Relaxed crystal structures

Na3CaPt6B2 (P6/mmm), relaxed in r2SCAN:
{"group": "P6/mmm", "cell": {"a": 5.539, "c": 7.878}, "sites": [["Na", "1a", 0, 0, 0], ["Ca", "1b", 0, 0, 0.5], ["Na", "2c", "1/3", "2/3", 0], ["Pt", "6i", 0.5, 0, 0.314], ["B", "2d", "1/3", "2/3", 0.5]]}

CaPt6Hg3B2 (P6/mmm), relaxed in r2SCAN:
{"group": "P6/mmm", "cell": {"a": 5.593, "c": 7.619}, "sites": [["Hg", "1a", 0, 0, 0], ["Ca", "1b", 0, 0, 0.5], ["Hg", "2c", "1/3", "2/3", 0], ["Pt", "6i", 0.5, 0, 0.3116], ["B", "2d", "1/3", "2/3", 0.5]]}

CsNa2CaPt6B2 (P6/mmm), relaxed in r2SCAN:
{"group": "P6/mmm", "cell": {"a": 5.594, "c": 8.085}, "sites": [["Cs", "1a", 0, 0, 0], ["Ca", "1b", 0, 0, 0.5], ["Na", "2c", "1/3", "2/3", 0], ["Pt", "6i", 0.5, 0, 0.32], ["B", "2d", "1/3", "2/3", 0.5]]}

CsNa2SrPt6B2 (P6/mmm), relaxed in r2SCAN:
{"group": "P6/mmm", "cell": {"a": 5.651, "c": 8.086}, "sites": [["Cs", "1a", 0, 0, 0], ["Sr", "1b", 0, 0, 0.5], ["Na", "2c", "1/3", "2/3", 0], ["Pt", "6i", 0.5, 0, 0.3196], ["B", "2d", "1/3", "2/3", 0.5]]}

CsNa2SrPd6B2 (P6/mmm), relaxed in r2SCAN:
{"group": "P6/mmm", "cell": {"a": 5.742, "c": 8.018}, "sites": [["Cs", "1a", 0, 0, 0], ["Sr", "1b", 0, 0, 0.5], ["Na", "2c", "1/3", "2/3", 0], ["Pd", "6i", 0.5, 0, 0.3251], ["B", "2d", "1/3", "2/3", 0.5]]}

KNa2SrPd6B2 (P6/mmm), relaxed in r2SCAN:
{"group": "P6/mmm", "cell": {"a": 5.699, "c": 7.917}, "sites": [["K", "1a", 0, 0, 0], ["Sr", "1b", 0, 0, 0.5], ["Na", "2c", "1/3", "2/3", 0], ["Pd", "6i", 0.5, 0, 0.3221], ["B", "2d", "1/3", "2/3", 0.5]]}

KNa2LaPd6B2 (P6/mmm), relaxed in r2SCAN:
{"group": "P6/mmm", "cell": {"a": 5.669, "c": 8.025}, "sites": [["K", "1a", 0, 0, 0], ["La", "1b", 0, 0, 0.5], ["Na", "2c", "1/3", "2/3", 0], ["Pd", "6i", 0.5, 0, 0.3226], ["B", "2d", "1/3", "2/3", 0.5]]}

KNa2CaPd6B2 (P6/mmm), relaxed in r2SCAN:
{"group": "P6/mmm", "cell": {"a": 5.635, "c": 7.905}, "sites": [["K", "1a", 0, 0, 0], ["Ca", "1b", 0, 0, 0.5], ["Na", "2c", "1/3", "2/3", 0], ["Pd", "6i", 0.5, 0, 0.3222], ["B", "2d", "1/3", "2/3", 0.5]]}

RbNa2CaPd6B2 (P6/mmm), relaxed in r2SCAN:
{"group": "P6/mmm", "cell": {"a": 5.654, "c": 7.952}, "sites": [["Rb", "1a", 0, 0, 0], ["Ca", "1b", 0, 0, 0.5], ["Na", "2c", "1/3", "2/3", 0], ["Pd", "6i", 0.5, 0, 0.3236], ["B", "2d", "1/3", "2/3", 0.5]]}

KNa2LaPd6B2 (R3m), relaxed in r2SCAN:
{"group": "R3m", "cell": {"a": 5.637, "c": 24.307}, "sites": [["La", "3a", 0, 0, 0], ["B", "3a", 0, 0, 0.3351], ["B", "3a", 0, 0, 0.6678], ["Pd", "9b", 0.5008, 0.4992, 0.0608], ["Pd", "9b", 0.5003, 0.4997, 0.9424], ["K", "3a", 0, 0, 0.1486], ["Na", "3a", 0, 0, 0.5018], ["Na", "3a", 0, 0, 0.8568]]}

KNa2LaPd6B2 (R-3m), relaxed in r2SCAN:
{"group": "R-3m", "cell": {"a": 5.61, "c": 59.532}, "sites": [["Na", "6c", 0, 0, 0.3332], ["Pd", "18h", 0.4998, 0.5002, 0.0446], ["La", "6c", 0, 0, 0.0651], ["B", "6c", 0, 0, 0.4026], ["B", "6c", 0, 0, 0.7358], ["Pd", "18h", 0.4997, 0.5003, 0.0928], ["K", "6c", 0, 0, 0.1298], ["Na", "6c", 0, 0, 0.4702]]}
